Relaxed structures from a DFT study of Ge on Si's site next to interstitial H in SiC (P63mc); 4H polytype, on the quasi-cubic site of Si

They can include metastable forms, forms that only their symmetry keeps from distorting, and reference structures, such as a clean host or a free molecule. Many lattices were held, and may come from another functional. Learned potentials proposed many of the starting structures, and made any amorphous part.

A supercell with the defect (80 C, 1 Ge, 1 H and 79 Si atoms, net moment 1 μB), relaxed in HSE06:
161
Lattice="-6.1558 10.6622 0 7.6948 -2.6655 -10.0772 -12.3116 -5.3311 0" pbc="T T T"
Si 0 -5.329 -10.073
Si -6.158 -0.003 -10.074
Si -3.076 -0.002 -10.073
Si -7.697 2.665 -10.074
Si -4.617 2.665 -10.074
Si -1.536 2.666 -10.073
Si -3.076 5.332 -10.073
C -6.173 -5.34 -8.198
C -3.057 -5.339 -8.212
C -7.697 -2.663 -8.195
C -1.539 -2.665 -8.189
C 1.538 -2.665 -8.188
C 4.614 -2.672 -8.195
C -4.614 -2.643 -8.212
C -9.235 0 -8.19
C -6.159 0.001 -8.186
C -3.075 0.004 -8.186
C -0.003 0.001 -8.189
C 3.07 0.002 -8.196
C -10.772 2.664 -8.195
C -7.695 2.663 -8.186
C -4.617 2.665 -8.185
C -1.537 2.667 -8.186
C 1.539 2.666 -8.189
C -6.152 5.333 -8.186
C -3.077 5.331 -8.186
C 0 5.332 -8.189
Si -4.608 -6.212 -7.572
Si -3.089 -3.559 -7.565
Si -0.002 -3.552 -7.557
Si -6.146 -3.548 -7.572
Si -7.697 -0.889 -7.559
Si -4.616 -0.881 -7.56
Si -1.54 -0.889 -7.558
Si 1.534 -0.888 -7.56
Si 4.601 -0.897 -7.572
Si -9.236 1.776 -7.559
Si -6.157 1.777 -7.556
Si -3.077 1.779 -7.556
Si 0 1.777 -7.558
Si 3.078 1.777 -7.562
Si -7.688 4.441 -7.561
Si -4.615 4.443 -7.557
Si -1.538 4.444 -7.558
Si 1.538 4.443 -7.56
Si -3.08 7.106 -7.559
Si 0 7.11 -7.562
H -4.61 -4.441 -6.764
C -7.753 -6.251 -5.686
C -9.236 -3.554 -5.665
C -3.075 -3.551 -5.654
C -6.16 -3.488 -5.676
C -10.774 -0.888 -5.664
C -7.7 -0.881 -5.664
C -4.614 -0.876 -5.664
C -1.542 -0.886 -5.663
C 1.526 -0.888 -5.665
C -12.314 1.778 -5.665
C -9.23 1.771 -5.664
C -6.156 1.778 -5.662
C -3.077 1.781 -5.662
C -0.001 1.778 -5.663
C -10.719 4.409 -5.676
C -7.683 4.442 -5.664
C -4.616 4.44 -5.663
C -1.538 4.444 -5.663
C -6.156 7.109 -5.663
C -3.085 7.099 -5.664
Ge -6.164 -5.334 -5.023
Si -1.532 -2.66 -5.036
Si -7.707 -2.649 -5.037
Si -4.612 -2.643 -5.031
Si -9.234 0.001 -5.041
Si -6.157 0.003 -5.04
Si -3.077 0.007 -5.04
Si -0.005 0.001 -5.04
Si 3.061 -0.002 -5.042
Si -10.765 2.648 -5.038
Si -7.693 2.665 -5.04
Si -4.617 2.665 -5.04
Si -1.538 2.668 -5.04
Si 1.538 2.666 -5.041
Si -9.212 5.326 -5.03
Si -6.15 5.331 -5.04
Si -3.079 5.327 -5.041
Si 0 5.331 -5.041
Si -4.618 7.997 -5.04
Si -1.55 7.984 -5.042
C -9.233 -5.332 -3.151
C -10.772 -2.666 -3.151
C -12.311 0 -3.151
C -9.234 0 -3.152
C -6.157 -0.001 -3.15
C -3.078 0 -3.15
C -0.001 -0.001 -3.152
C -13.85 2.666 -3.151
C -7.696 2.665 -3.15
C -4.618 2.665 -3.151
C -1.539 2.665 -3.151
C -6.155 5.331 -3.151
C -3.079 5.33 -3.152
C -4.616 7.997 -3.151
C -7.696 -2.667 -3.148
C -4.617 -2.665 -3.144
C -10.774 2.665 -3.148
C -12.313 5.33 -3.072
C -9.233 5.331 -3.144
C -7.694 7.997 -3.148
Si -10.773 -4.444 -2.522
Si -7.703 -4.439 -2.5
Si -12.312 -1.778 -2.521
Si -9.233 -1.776 -2.52
Si -6.156 -1.776 -2.516
Si -3.076 -1.776 -2.518
Si -13.852 0.888 -2.522
Si -10.771 0.887 -2.52
Si -7.694 0.888 -2.519
Si -4.617 0.888 -2.52
Si -1.538 0.888 -2.521
Si -12.312 3.545 -2.5
Si -15.389 3.553 -2.519
Si -9.233 3.552 -2.516
Si -6.156 3.554 -2.521
Si -3.078 3.554 -2.522
Si -10.766 6.223 -2.5
Si -7.692 6.219 -2.517
Si -4.616 6.219 -2.52
Si -6.154 8.885 -2.519
C -10.772 -4.445 -0.629
C -12.311 -1.777 -0.627
C -9.23 -1.775 -0.628
C -6.154 -1.778 -0.622
C -13.852 0.889 -0.629
C -10.768 0.889 -0.628
C -7.694 0.889 -0.625
C -4.617 0.888 -0.626
C -1.538 0.886 -0.628
C -12.311 3.548 -0.611
C -15.388 3.554 -0.624
C -9.234 3.554 -0.622
C -6.157 3.555 -0.627
C -3.079 3.554 -0.628
C -13.855 6.222 -0.611
C -10.768 6.221 -0.612
C -7.693 6.22 -0.623
C -4.617 6.22 -0.627
C -9.232 8.884 -0.625
C -6.155 8.884 -0.626
Si -10.768 -2.667 -0.013
Si -12.31 0.005 -0.013
Si -9.233 0 -0.001
Si -6.156 0 0
Si -3.078 -0.002 -0.004
Si 0 -0.002 -0.004
Si -7.695 2.666 -0.001
Si -4.619 2.666 -0.005
Si -1.542 2.664 -0.007
Si -6.155 5.331 -0.002
Si -3.079 5.331 -0.004
Si -7.693 7.997 -0.001
Si -4.617 7.996 -0.002
